Relaxed point defects in Ba2Ca2P2O (I4/mmm)

Each is one defect in a periodic cell, named by the atoms that it adds and removes. Nearby atoms may have rearranged, and its site needn't be the most stable one. Unless it was free, the lattice is the bulk crystal's, which may come from another functional.

One O vacancy (Ba14Ca14O6P14, charge +2), loosely relaxed in r2SCAN+rVV10:
48
Lattice="9.2582 -4.6291 0 2.3145 6.9436 -8.3045 2.3145 6.9436 8.3045" pbc="T T T"
P 9.313 4.56 -6.288
P 4.578 4.692 -6.288
Ba 6.922 2.329 -5.449
Ba 6.969 6.932 -5.448
Ba 2.32 6.944 -5.261
Ba 9.251 -0.01 -2.866
Ba 4.64 9.261 -2.868
Ba 4.627 4.603 -2.845
Ba 9.266 4.659 -2.839
P 6.944 2.312 -2.074
P 6.941 6.94 -2.073
P 2.253 2.247 -2.028
P 2.315 6.94 -2.036
P 11.641 7.006 -2.03
Ca 9.26 -2.166 -0.002
Ca 2.456 0.011 -0.004
O 4.645 -0.005 -0.001
Ca 6.933 0.029 0
O 9.257 0.02 -0.002
Ca 4.646 2.328 0.001
Ca 9.243 2.323 0.002
O 4.626 4.621 -0.008
Ca 6.944 4.626 0.002
O 9.262 4.633 -0.005
Ca 11.564 4.597 -0.004
Ca 2.325 4.657 -0.001
Ca 4.647 6.93 0
Ca 9.244 6.925 -0.009
O 4.631 9.233 -0.005
Ca 6.955 9.226 -0.006
Ca 11.432 9.243 -0.008
O 9.243 9.258 -0.001
Ca 4.63 11.419 -0.002
P 2.254 2.246 2.022
P 2.317 6.943 2.033
P 11.635 7.009 2.022
P 6.943 2.31 2.072
P 6.951 6.946 2.069
Ba 4.632 4.602 2.822
Ba 9.259 4.645 2.827
Ba 9.246 -0.009 2.861
Ba 4.645 9.264 2.859
Ba 11.57 2.311 5.255
Ba 6.962 6.924 5.449
Ba 6.926 2.322 5.45
P 9.319 4.566 6.277
P 4.57 4.692 6.278
Ca 6.945 4.627 8.295

One O vacancy (Ba14Ca14O6P14, charge +1, atomic moments summing to 0.2 μB), relaxed in r2SCAN+rVV10:
48
Lattice="9.2582 -4.6291 0 2.3145 6.9436 -8.3045 2.3145 6.9436 8.3045" pbc="T T T"
P 9.285 4.598 -6.268
P 4.606 4.656 -6.268
Ba 6.939 2.319 -5.447
Ba 6.952 6.936 -5.447
Ba 2.317 6.942 -5.317
Ba 9.248 -0.002 -2.859
Ba 4.642 9.254 -2.859
Ba 4.635 4.616 -2.841
Ba 9.253 4.636 -2.841
P 6.941 2.31 -2.067
P 6.947 6.944 -2.066
P 2.286 2.285 -2.044
P 2.315 6.941 -2.043
P 11.603 6.968 -2.045
Ca 9.258 -2.231 -0.004
Ca 2.398 0.004 -0.005
O 4.634 -0.004 -0.002
Ca 6.937 0.014 -0.005
O 9.258 0.003 -0.003
Ca 4.639 2.322 -0.005
Ca 9.248 2.316 -0.004
Ca 2.323 4.646 -0.004
O 4.63 4.625 -0.002
Ca 6.945 4.627 -0.006
O 9.26 4.629 -0.002
Ca 11.566 4.608 -0.004
Ca 4.641 6.937 -0.004
Ca 9.251 6.931 -0.005
Ca 6.953 9.24 -0.006
Ca 11.491 9.25 -0.004
O 4.632 9.251 -0.002
O 9.256 9.257 -0.002
Ca 4.632 11.485 -0.004
P 2.288 2.285 2.037
P 2.316 6.942 2.036
P 11.604 6.97 2.037
P 6.941 2.311 2.058
P 6.949 6.944 2.058
Ba 4.634 4.619 2.839
Ba 9.258 4.637 2.838
Ba 9.25 -0.002 2.854
Ba 4.64 9.256 2.854
Ba 2.315 6.941 5.313
Ba 6.936 2.318 5.445
Ba 6.952 6.935 5.446
P 9.285 4.597 6.259
P 4.604 4.657 6.26
Ca 6.945 4.627 8.299

One P vacancy (Ba14Ca14O7P13, charge +3), relaxed in r2SCAN+rVV10:
48
Lattice="9.2582 -4.6291 0 2.3145 6.9436 -8.3045 2.3145 6.9436 8.3045" pbc="T T T"
Ca 6.947 4.628 -8.295
O 2.318 6.942 -8.284
P 4.619 4.634 -6.246
P 9.278 4.622 -6.248
Ba 2.319 6.943 -5.584
Ba 6.996 2.307 -5.467
Ba 6.897 6.949 -5.468
Ba 9.112 -0.15 -2.841
Ba 4.784 4.467 -2.844
Ba 9.111 4.784 -2.843
Ba 4.779 9.407 -2.842
P 7.025 2.312 -2.063
P 2.322 2.377 -2.07
P 6.869 6.944 -2.063
P 11.572 6.879 -2.07
O 9.286 0.021 -0.081
O 4.612 4.649 -0.072
O 9.283 4.605 -0.071
O 4.609 9.233 -0.082
Ca 9.233 -2.324 -0.014
Ca 2.331 0.019 -0.032
O 4.638 0.002 -0.019
Ca 6.936 -0.038 0.021
Ca 4.67 2.298 0.012
Ca 6.948 4.627 0.013
Ca 9.225 6.957 0.012
Ca 11.564 9.237 -0.033
Ca 6.958 9.293 0.024
O 9.257 9.253 -0.019
Ca 4.662 11.579 -0.014
Ca 9.129 2.304 0.132
Ca 2.319 4.472 0.141
Ca 11.577 4.782 0.14
Ca 4.766 6.951 0.135
P 2.317 6.942 1.853
P 2.311 2.301 2.079
P 6.936 2.316 2.062
P 6.962 6.937 2.063
P 11.585 6.956 2.078
Ba 9.233 -0.045 2.887
Ba 4.67 4.628 2.868
Ba 9.225 4.631 2.869
Ba 4.668 9.3 2.882
Ba 2.317 6.942 5.398
Ba 6.947 2.317 5.457
Ba 6.951 6.94 5.457
P 9.266 4.601 6.231
P 4.628 4.653 6.232

One P vacancy (Ba14Ca14O7P13, charge +1), relaxed in r2SCAN+rVV10:
48
Lattice="9.2582 -4.6291 0 2.3145 6.9436 -8.3045 2.3145 6.9436 8.3045" pbc="T T T"
Ca 6.947 4.627 -8.299
O 2.318 6.943 -8.295
P 4.629 4.631 -6.24
P 9.267 4.623 -6.241
Ba 6.96 2.306 -5.466
Ba 2.32 6.942 -5.489
Ba 6.937 6.951 -5.467
Ba 9.203 -0.067 -2.856
Ba 4.69 4.572 -2.853
Ba 9.202 4.684 -2.853
Ba 4.693 9.321 -2.855
P 2.321 2.333 -2.061
P 6.977 2.314 -2.067
P 6.916 6.943 -2.067
P 11.574 6.921 -2.062
Ca 9.248 -2.321 0.001
Ca 2.323 0.008 -0.007
O 4.636 0.001 -0.003
Ca 6.946 -0.015 0.004
O 9.272 0.004 -0.026
Ca 4.651 2.308 -0.003
Ca 9.215 2.308 0.048
O 4.624 4.635 -0.027
Ca 6.947 4.628 0
O 9.27 4.619 -0.027
Ca 4.681 6.946 0.047
Ca 9.245 6.946 -0.005
O 4.623 9.25 -0.027
Ca 11.572 9.248 -0.01
Ca 6.95 9.271 0.003
O 9.259 9.254 -0.002
Ca 4.648 11.576 0.001
Ca 2.318 4.562 0.052
Ca 11.577 4.692 0.051
P 2.319 6.943 1.989
P 2.318 2.31 2.071
P 6.947 2.316 2.056
P 6.95 6.941 2.055
P 11.578 6.946 2.069
Ba 4.644 4.632 2.845
Ba 9.252 4.624 2.847
Ba 9.256 -0.01 2.851
Ba 4.64 9.267 2.852
Ba 2.316 6.942 5.438
Ba 6.948 2.317 5.46
Ba 6.948 6.937 5.459
P 4.633 4.635 6.241
P 9.261 4.622 6.242

One P vacancy (Ba14Ca14O7P13, charge +2, atomic moments summing to 0.2 μB), relaxed in r2SCAN+rVV10:
48
Lattice="9.2582 -4.6291 0 2.3145 6.9436 -8.3045 2.3145 6.9436 8.3045" pbc="T T T"
Ca 6.947 4.628 -8.294
O 2.318 6.942 -8.287
P 4.621 4.636 -6.244
P 9.276 4.62 -6.244
Ba 6.976 2.31 -5.473
Ba 2.319 6.942 -5.534
Ba 6.92 6.947 -5.473
Ba 9.166 -0.107 -2.844
Ba 4.728 4.521 -2.847
Ba 9.166 4.734 -2.846
Ba 4.728 9.362 -2.844
P 6.997 2.315 -2.067
P 2.322 2.351 -2.065
P 6.897 6.94 -2.067
P 11.573 6.904 -2.065
O 9.28 0.013 -0.05
O 4.615 9.241 -0.051
Ca 9.238 -2.323 -0.01
Ca 2.326 0.013 -0.023
O 4.637 0.002 -0.014
Ca 6.94 -0.027 0.014
Ca 4.662 2.304 0.003
O 4.617 4.643 -0.049
Ca 6.947 4.628 0.005
O 9.278 4.611 -0.049
Ca 9.234 6.951 0.002
Ca 11.569 9.242 -0.024
Ca 6.955 9.282 0.015
O 9.259 9.253 -0.015
Ca 4.657 11.578 -0.01
Ca 9.168 2.306 0.093
Ca 2.318 4.514 0.098
Ca 11.577 4.74 0.098
Ca 4.727 6.948 0.093
P 2.318 6.942 1.925
P 2.314 2.31 2.071
P 6.944 2.317 2.056
P 6.952 6.938 2.056
P 11.582 6.945 2.071
Ba 9.235 -0.025 2.874
Ba 4.667 4.629 2.859
Ba 9.23 4.628 2.86
Ba 4.662 9.282 2.873
Ba 2.317 6.942 5.422
Ba 6.95 2.314 5.454
Ba 6.945 6.941 5.454
P 4.633 4.637 6.235
P 9.261 4.618 6.235

One Ba vacancy (Ba13Ca14O7P14, charge -2), loosely relaxed in r2SCAN+rVV10:
48
Lattice="9.2582 -4.6291 0 2.3145 6.9436 -8.3045 2.3145 6.9436 8.3045" pbc="T T T"
Ca 6.945 4.626 -8.296
P 4.701 4.532 -6.269
P 9.189 4.719 -6.271
Ba 6.957 2.301 -5.458
Ba 6.933 6.959 -5.464
Ba 9.374 4.506 -2.954
Ba 4.519 4.751 -2.958
Ba 9.353 0.07 -2.911
Ba 4.541 9.182 -2.907
P 2.314 2.344 -2.074
P 6.945 2.315 -2.088
P 6.943 6.935 -2.089
P 11.579 6.911 -2.077
P 2.316 6.94 -1.937
Ca 6.946 4.627 -0.078
O 4.594 0.015 -0.035
Ca 6.936 -0.01 -0.02
O 9.251 -0.016 0.014
Ca 4.612 2.333 -0.027
Ca 9.261 2.304 0.018
Ca 2.319 4.628 0.018
O 4.646 4.645 -0.043
O 9.247 4.608 -0.042
Ca 11.573 4.626 0.013
Ca 4.63 6.949 0.019
Ca 9.281 6.92 -0.034
O 9.299 9.237 -0.03
O 4.643 9.271 0.019
Ca 6.957 9.264 -0.027
Ca 9.259 -2.35 0.132
Ca 4.636 11.603 0.126
Ca 2.26 0 0.2
Ca 11.634 9.252 0.197
P 2.396 2.407 2.046
P 11.496 6.846 2.042
P 6.958 2.315 2.055
P 2.317 6.945 2.098
P 6.939 6.942 2.051
Ba 9.262 -0.031 2.835
Ba 4.648 4.617 2.832
Ba 9.243 4.636 2.836
Ba 4.634 9.285 2.843
Ba 6.987 2.298 5.486
Ba 2.318 6.938 5.524
Ba 6.896 6.954 5.478
P 4.633 4.6 6.227
P 9.26 4.656 6.232
O 2.318 6.943 8.154

One Ca vacancy (Ba14Ca13O7P14, charge -2), relaxed in r2SCAN+rVV10:
48
Lattice="9.2582 -4.6291 0 2.3145 6.9436 -8.3045 2.3145 6.9436 8.3045" pbc="T T T"
P 4.593 4.631 -6.237
P 9.113 4.63 -6.134
Ba 11.556 2.419 -5.576
Ba 6.941 2.306 -5.45
Ba 6.944 6.946 -5.468
Ba 4.632 4.646 -2.855
Ba 9.256 4.624 -2.833
Ba 4.628 9.27 -2.832
Ba 9.271 -0.098 -2.734
P 2.456 2.323 -2.178
P 6.98 2.318 -2.077
P 11.572 2.315 -2.091
P 11.57 6.952 -2.089
P 6.942 6.946 -2.048
Ca 7.044 -0.293 -0.004
O 4.63 0.003 0
O 9.263 0.102 -0.001
Ca 2.215 0.301 -0.004
Ca 4.826 2.283 -0.007
Ca 9.246 2.318 -0.004
Ca 2.232 4.345 -0.003
O 4.623 4.599 -0.002
Ca 11.571 4.635 -0.003
Ca 6.957 4.71 -0.006
O 9.266 4.673 0
Ca 4.508 6.893 -0.005
Ca 9.374 7 -0.003
O 4.618 9.222 -0.003
Ca 6.927 9.181 -0.006
O 9.261 9.295 0.001
Ca 11.654 9.547 -0.003
Ca 4.64 11.577 -0.004
Ca 9.061 11.611 -0.004
O 4.624 13.794 -0.005
P 6.943 6.948 2.04
P 6.979 2.321 2.067
P 2.315 6.944 2.083
P 11.571 6.953 2.083
P 2.459 2.321 2.171
Ba 9.272 -0.097 2.731
Ba 9.26 4.625 2.831
Ba 4.627 9.273 2.83
Ba 4.633 4.647 2.853
Ba 6.936 2.306 5.451
Ba 6.942 6.947 5.468
Ba 11.556 2.419 5.568
P 9.114 4.628 6.128
P 4.59 4.633 6.229

One interstitial O atom (Ba14Ca14O8P14, charge -2), relaxed in r2SCAN+rVV10:
50
Lattice="9.2582 -4.6291 0 2.3145 6.9436 -8.3045 2.3145 6.9436 8.3045" pbc="T T T"
P 4.615 4.639 -6.26
P 9.256 4.637 -6.24
Ba 6.962 2.282 -5.486
Ba 11.54 2.276 -5.503
Ba 6.943 6.943 -5.473
Ba 9.257 -0.211 -2.928
Ba 4.651 4.582 -2.87
Ba 9.249 4.619 -2.884
Ba 4.64 9.264 -2.884
P 6.954 2.299 -2.096
P 2.344 6.931 -2.149
P 6.944 6.942 -2.09
P 11.546 6.954 -2.15
P 2.482 2.302 -1.961
Ca 9.285 2.274 -0.104
Ca 2.337 4.583 -0.078
O 9.278 4.615 -0.087
Ca 11.575 4.627 -0.101
Ca 9.264 6.954 -0.051
O 4.613 9.269 -0.085
Ca 11.556 9.307 -0.08
Ca 4.604 11.612 -0.099
O 9.262 -4.597 -0.036
Ca 9.259 -2.316 0.025
Ca 2.32 0.03 -0.03
O 4.632 -0.001 0.05
Ca 6.943 -0.033 -0.031
O 9.259 -0.034 -0.037
Ca 4.685 2.308 0.003
O 4.675 4.622 -0.018
Ca 6.981 4.624 0.029
Ca 4.625 6.932 -0.046
Ca 6.91 9.26 0.028
O 9.218 9.262 -0.02
Ca 9.205 11.575 0.002
P 2.325 6.792 1.862
P 11.566 7.092 1.857
P 6.962 2.302 2.045
P 6.945 6.942 2.038
P 2.321 2.307 2.063
Ba 9.297 0.038 2.805
Ba 9.468 4.617 2.845
Ba 4.615 4.662 2.818
Ba 4.421 9.269 2.844
O 11.577 4.628 4.113
Ba 6.929 2.36 5.438
Ba 11.577 2.52 5.375
Ba 6.946 6.944 5.428
P 4.62 4.643 6.209
P 9.092 4.641 6.34

One interstitial O atom (Ba14Ca14O8P14, charge -1, atomic moments summing to 0.5 μB), relaxed in r2SCAN+rVV10:
50
Lattice="9.2582 -4.6291 0 2.3145 6.9436 -8.3045 2.3145 6.9436 8.3045" pbc="T T T"
P 4.618 4.635 -6.264
P 9.254 4.633 -6.261
Ba 6.945 2.28 -5.491
Ba 11.557 2.282 -5.512
Ba 6.944 6.945 -5.472
Ba 9.256 -0.187 -2.917
Ba 4.655 4.59 -2.863
Ba 9.238 4.618 -2.883
Ba 4.652 9.264 -2.888
P 6.954 2.295 -2.093
P 2.339 6.931 -2.133
P 6.945 6.944 -2.088
P 11.553 6.954 -2.126
P 2.457 2.305 -1.952
Ca 9.275 2.278 -0.104
Ca 2.338 4.587 -0.062
O 9.276 4.615 -0.092
Ca 11.575 4.626 -0.105
Ca 4.639 6.934 -0.051
Ca 9.248 6.95 -0.058
O 4.615 9.268 -0.092
Ca 11.554 9.302 -0.066
Ca 4.621 11.607 -0.103
Ca 9.263 -2.315 0.026
Ca 2.319 0.023 -0.023
O 4.631 -0.002 0.04
Ca 6.942 -0.023 -0.023
O 9.26 -0.03 -0.031
Ca 4.688 2.309 0.006
O 4.669 4.622 -0.023
Ca 6.979 4.624 0.025
Ca 6.911 9.258 0.026
O 9.224 9.261 -0.024
Ca 9.198 11.575 0.006
P 2.324 6.82 1.847
P 11.568 7.058 1.838
P 2.322 2.305 2.05
P 6.96 2.302 2.042
P 6.949 6.943 2.04
Ba 9.289 0.034 2.795
Ba 9.458 4.614 2.834
Ba 4.626 4.663 2.811
Ba 4.427 9.267 2.837
O 11.569 4.642 4.122
Ba 6.919 2.35 5.441
Ba 11.58 2.512 5.378
Ba 6.945 6.946 5.435
P 4.623 4.644 6.215
P 9.124 4.636 6.356
O 11.574 2.341 8.273

One interstitial P atom (Ba14Ca14O7P15, charge +1), relaxed in r2SCAN+rVV10:
50
Lattice="9.2582 -4.6291 0 2.3145 6.9436 -8.3045 2.3145 6.9436 8.3045" pbc="T T T"
O 2.31 6.93 -8.268
P 4.733 4.698 -6.289
P 9.281 4.569 -6.231
Ba 6.971 2.302 -5.49
Ba 2.355 6.929 -5.465
Ba 6.947 6.944 -5.457
Ba 9.233 -0.148 -2.88
Ba 9.263 4.604 -2.88
Ba 4.629 9.279 -2.878
Ba 4.658 4.677 -2.838
P 6.925 2.304 -2.106
P 2.309 6.927 -2.065
P 6.946 6.942 -2.078
P 11.58 6.959 -2.063
P 2.363 2.327 -1.997
Ca 9.209 2.326 -0.067
Ca 2.308 4.597 -0.108
Ca 6.92 4.628 -0.086
O 9.225 4.615 -0.072
Ca 11.574 4.628 -0.063
O 4.665 9.269 -0.072
Ca 6.97 9.258 -0.086
Ca 11.583 9.288 -0.104
Ca 4.681 11.559 -0.065
Ca 2.324 0.01 -0.012
O 4.631 -0.001 -0.016
Ca 6.937 -0.013 -0.011
O 9.267 0.011 0.035
Ca 4.627 2.316 -0.002
O 4.602 4.666 0.015
Ca 9.236 6.895 -0.011
Ca 4.654 6.991 -0.014
O 9.288 9.219 0.013
Ca 9.26 -2.316 0.073
P 6.844 2.244 2.014
P 6.945 6.944 1.967
P 2.297 2.373 2.073
P 11.512 2.602 2.064
P 11.638 6.656 2.064
Ba 9.224 0.016 2.84
Ba 4.608 4.641 2.816
Ba 8.707 4.574 2.957
Ba 5.185 9.311 2.96
P 11.575 4.63 3.052
Ba 11.604 2.461 5.423
Ba 6.915 2.264 5.464
Ba 6.945 6.942 5.52
P 4.65 4.636 6.198
P 9.213 4.611 6.308
Ca 6.95 4.625 8.303

One interstitial P atom (Ba14Ca14O7P15, charge +3), relaxed in r2SCAN+rVV10:
50
Lattice="9.2582 -4.6291 0 2.3145 6.9436 -8.3045 2.3145 6.9436 8.3045" pbc="T T T"
Ca 6.892 4.623 -8.235
P 4.638 4.636 -6.266
P 9.253 4.622 -6.319
Ba 6.882 2.346 -5.494
Ba 6.941 6.947 -5.461
Ba 2.366 6.984 -5.501
Ba 9.246 0.628 -2.919
Ba 4.635 4.716 -2.862
Ba 9.233 4.699 -2.856
Ba 4.655 9.185 -2.863
P 1.931 2.304 -2.172
P 6.785 2.344 -2.073
P 6.943 6.944 -2.079
P 11.517 6.884 -2.037
P 2.371 7.001 -2.036
O 4.629 -0.002 -0.12
O 4.595 4.609 -0.062
Ca 11.573 4.628 -0.057
O 9.293 9.275 -0.062
Ca 9.26 -2.315 0.016
Ca 2.302 -0.048 -0.005
Ca 6.957 0.047 -0.012
O 9.245 0.037 -0.042
O 9.246 4.63 -0.018
Ca 2.287 4.675 0.016
Ca 6.939 4.657 -0.024
Ca 4.634 6.943 0.005
Ca 9.255 6.942 0.006
Ca 6.95 9.229 -0.022
Ca 11.601 9.211 0.019
O 4.642 9.255 -0.02
Ca 4.681 2.318 0.069
Ca 9.245 2.353 0.081
Ca 4.641 11.533 0.089
P 2.323 2.321 1.986
P 6.939 2.303 2.035
P 2.31 6.908 2.014
P 6.945 6.942 2.044
P 11.576 6.982 2.015
Ba 9.216 -0.04 2.81
Ba 4.691 4.595 2.811
Ba 9.36 4.637 2.804
Ba 4.528 9.25 2.804
P 11.573 4.628 5.126
Ba 6.938 2.225 5.443
Ba 2.325 6.31 5.391
Ba 6.946 6.941 5.399
P 9.647 4.635 6.132
P 4.787 4.598 6.234
O 2.328 6.906 8.254

One interstitial P atom (Ba14Ca14O7P15, charge -1), loosely relaxed in r2SCAN+rVV10:
50
Lattice="9.2582 -4.6291 0 2.3145 6.9436 -8.3045 2.3145 6.9436 8.3045" pbc="T T T"
Ca 6.908 4.615 -8.24
O 2.333 6.96 -8.168
P 9.204 4.647 -6.226
P 4.653 4.662 -6.136
Ba 11.617 2.491 -5.358
Ba 7.005 6.992 -5.4
Ba 6.928 2.364 -5.346
P 11.568 6.932 -3.309
Ba 9.255 -0.008 -2.882
Ba 4.657 4.676 -2.824
Ba 9.361 4.789 -2.749
Ba 4.533 9.385 -2.714
P 2.322 2.282 -2.061
P 6.925 2.327 -2.061
P 2.332 6.984 -2.012
P 6.941 6.956 -1.973
P 11.569 6.931 -1.225
O 9.254 -0.007 -0.248
Ca 9.288 -2.35 -0.132
Ca 6.903 -0.03 -0.096
Ca 9.219 2.333 -0.132
Ca 2.346 4.639 -0.092
Ca 2.324 0.003 0.048
O 4.627 -0.019 -0.02
Ca 4.625 2.305 -0.009
O 4.622 4.628 -0.019
Ca 6.927 4.608 0.047
O 9.234 4.596 0.137
Ca 4.657 6.937 0.065
Ca 6.94 9.247 0.058
Ca 11.574 4.539 0.25
O 4.654 9.24 0.167
O 9.227 9.255 0.168
Ca 11.564 9.329 0.248
Ca 9.19 6.921 0.304
Ca 4.691 11.575 0.306
P 2.363 2.291 2.009
P 6.888 2.321 2.007
P 2.36 6.909 2.08
P 6.913 6.891 2.167
P 11.57 6.936 2.22
Ba 9.252 -0.009 2.339
Ba 4.559 4.562 2.903
Ba 9.207 4.436 2.95
Ba 4.635 9.188 2.958
Ba 6.904 6.877 5.48
Ba 11.459 2.133 5.556
Ba 7.031 2.167 5.593
P 4.622 4.597 6.331
P 9.234 4.57 6.291

One interstitial P atom (Ba14Ca14O7P15, charge +2, atomic moments summing to 0.5 μB), relaxed in r2SCAN+rVV10:
50
Lattice="9.2582 -4.6291 0 2.3145 6.9436 -8.3045 2.3145 6.9436 8.3045" pbc="T T T"
Ca 6.894 4.622 -8.24
P 4.642 4.637 -6.268
P 9.251 4.629 -6.312
Ba 6.889 2.34 -5.493
Ba 6.944 6.945 -5.463
Ba 2.358 6.98 -5.504
Ba 9.248 0.601 -2.935
Ba 4.631 4.708 -2.862
Ba 9.235 4.684 -2.861
Ba 4.652 9.198 -2.864
P 1.974 2.312 -2.144
P 6.793 2.363 -2.076
P 6.944 6.943 -2.089
P 11.517 6.872 -2.061
P 2.37 7.013 -2.061
O 4.63 -0.001 -0.117
O 4.599 4.61 -0.057
Ca 11.573 4.628 -0.067
O 9.289 9.275 -0.058
Ca 9.259 -2.315 0.011
Ca 2.3 -0.041 -0.019
Ca 6.959 0.04 -0.022
O 9.243 0.037 -0.041
O 9.25 4.632 -0.011
Ca 2.287 4.676 0.006
Ca 6.944 4.658 -0.018
Ca 4.627 6.943 0.001
Ca 9.262 6.942 0.003
Ca 6.945 9.229 -0.017
Ca 11.601 9.211 0.009
O 4.639 9.253 -0.012
Ca 4.68 2.32 0.065
Ca 9.25 2.351 0.079
Ca 4.637 11.534 0.081
P 2.324 2.315 1.992
P 6.934 2.305 2.036
P 2.309 6.892 2.005
P 6.944 6.943 2.049
P 11.58 6.995 2.004
Ba 9.218 -0.037 2.802
Ba 4.686 4.602 2.814
Ba 9.391 4.639 2.824
Ba 4.499 9.251 2.824
P 11.573 4.628 5.178
Ba 6.942 2.234 5.442
Ba 2.325 6.339 5.372
Ba 6.944 6.942 5.403
P 4.779 4.579 6.229
P 9.599 4.622 6.161
O 2.33 6.905 8.263

One interstitial Ba atom (Ba15Ca14O7P14, charge +2), relaxed in r2SCAN+rVV10:
50
Lattice="9.2582 -4.6291 0 2.3145 6.9436 -8.3045 2.3145 6.9436 8.3045" pbc="T T T"
P 9.28 4.619 -6.312
P 4.717 4.677 -6.329
Ba 6.994 2.347 -5.53
Ba 6.943 6.942 -5.508
Ba 2.354 6.997 -5.515
Ba 4.587 4.69 -2.901
Ba 9.266 4.684 -2.88
Ba 4.624 9.201 -2.884
Ba 9.247 0.522 -2.742
P 2.311 2.327 -2.15
P 6.875 2.394 -2.109
P 6.943 6.943 -2.13
P 11.594 2.4 -2.016
P 11.555 6.853 -2.017
Ca 6.893 4.65 -0.187
Ca 6.997 9.233 -0.183
Ca 9.26 -2.315 -0.116
O 4.631 -0.002 -0.118
Ca 4.611 2.322 -0.062
O 4.595 4.644 -0.059
O 9.295 9.239 -0.056
Ca 2.333 0 -0.04
Ca 6.93 -0.001 -0.044
O 9.247 0.036 -0.046
Ca 2.301 4.629 -0.027
O 9.223 4.631 0.007
Ca 9.275 6.929 -0.024
Ca 4.615 6.955 -0.021
O 4.666 9.255 0.01
Ca 11.591 9.255 -0.029
Ca 9.244 2.358 0.094
Ca 11.573 4.627 0.056
Ca 4.648 11.528 0.095
P 6.946 6.942 1.924
P 2.299 2.324 1.993
P 6.863 2.263 1.976
P 11.551 2.307 2.099
P 11.6 6.951 2.099
Ba 8.748 4.618 2.688
Ba 5.151 9.266 2.693
Ba 9.23 -0.052 2.791
Ba 4.58 4.595 2.772
Ba 11.572 4.628 4.129
Ba 6.991 2.248 5.407
Ba 6.946 6.944 5.44
Ba 2.325 6.417 5.566
P 4.699 4.546 6.196
P 9.269 4.614 6.152
Ca 6.965 4.618 8.241
O 2.33 6.906 8.259

One interstitial Ca atom (Ba14Ca15O7P14, charge +2), relaxed in r2SCAN+rVV10:
50
Lattice="9.2582 -4.6291 0 2.3145 6.9436 -8.3045 2.3145 6.9436 8.3045" pbc="T T T"
P 9.274 4.612 -6.329
P 4.71 4.663 -6.327
Ba 6.982 2.337 -5.514
Ba 6.947 6.943 -5.497
Ba 2.354 6.993 -5.509
Ba 4.587 4.686 -2.9
Ba 9.269 4.667 -2.869
Ba 4.62 9.215 -2.867
Ba 9.251 0.439 -2.762
P 2.188 2.325 -2.241
P 6.874 2.385 -2.107
P 6.946 6.942 -2.122
P 11.584 2.383 -2.005
P 11.562 6.875 -2.002
Ca 6.892 4.645 -0.161
Ca 6.998 9.239 -0.16
Ca 9.26 -2.316 -0.131
O 4.63 -0.001 -0.135
Ca 4.607 2.32 -0.068
O 4.581 4.641 -0.052
O 9.309 9.243 -0.052
Ca 2.325 -0.016 -0.046
Ca 6.936 0.016 -0.047
O 9.252 0.041 -0.014
Ca 2.293 4.64 -0.031
O 9.224 4.632 -0.003
Ca 9.266 6.926 -0.023
Ca 4.624 6.959 -0.027
Ca 11.598 9.245 -0.024
O 4.667 9.253 -0.001
O 4.639 13.843 -0.016
Ca 9.242 2.362 0.078
Ca 11.574 4.628 0.079
Ca 4.65 11.524 0.081
P 6.944 6.942 1.938
P 2.305 2.332 1.976
P 6.868 2.28 1.978
P 11.553 2.43 2.208
P 11.598 6.825 2.208
Ba 8.835 4.624 2.716
Ba 5.056 9.261 2.719
Ba 9.224 -0.049 2.797
Ba 4.598 4.607 2.793
Ca 11.575 4.631 4.137
Ba 6.988 2.258 5.402
Ba 6.945 6.941 5.429
Ba 2.328 6.501 5.544
P 9.39 4.617 6.064
P 4.7 4.555 6.197
Ca 6.969 4.62 8.236

O in place of one P atom (Ba14Ca14O8P13, charge +1), relaxed in r2SCAN+rVV10:
49
Lattice="9.2582 -4.6291 0 2.3145 6.9436 -8.3045 2.3145 6.9436 8.3045" pbc="T T T"
O 2.321 6.942 -8.241
P 4.621 4.631 -6.249
P 9.281 4.622 -6.25
Ba 6.968 2.291 -5.487
Ba 2.321 6.942 -5.542
Ba 6.934 6.966 -5.488
Ba 9.173 -0.11 -2.861
Ba 4.716 4.523 -2.86
Ba 9.183 4.727 -2.86
Ba 4.723 9.362 -2.863
P 6.991 2.322 -2.109
P 2.322 2.358 -2.087
P 6.906 6.931 -2.108
P 11.575 6.895 -2.086
O 2.32 6.941 -1.178
O 9.272 0.02 -0.075
Ca 9.367 2.319 -0.077
Ca 11.582 4.488 -0.07
O 4.622 4.635 -0.078
O 9.276 4.617 -0.077
Ca 2.317 4.765 -0.07
Ca 4.531 6.934 -0.076
O 4.627 9.233 -0.076
Ca 9.299 -2.29 0.008
Ca 2.319 -0.023 -0.014
O 4.629 0.005 -0.027
Ca 6.95 0.043 0.003
Ca 4.583 2.327 0.004
Ca 6.949 4.627 0.004
Ca 9.316 6.926 0.004
Ca 6.949 9.209 0.004
O 9.269 9.247 -0.027
Ca 11.58 9.277 -0.014
Ca 4.601 11.544 0.008
P 6.943 2.323 2.031
P 6.958 6.93 2.032
P 2.306 2.309 2.061
P 11.592 6.945 2.062
P 2.32 6.94 2.159
Ba 9.274 0.022 2.831
Ba 9.259 4.594 2.816
Ba 4.641 4.66 2.816
Ba 4.626 9.234 2.828
Ba 6.957 2.317 5.448
Ba 6.94 6.936 5.448
Ba 2.32 6.94 5.475
P 4.633 4.617 6.231
P 9.265 4.635 6.231
Ca 6.949 4.626 8.296
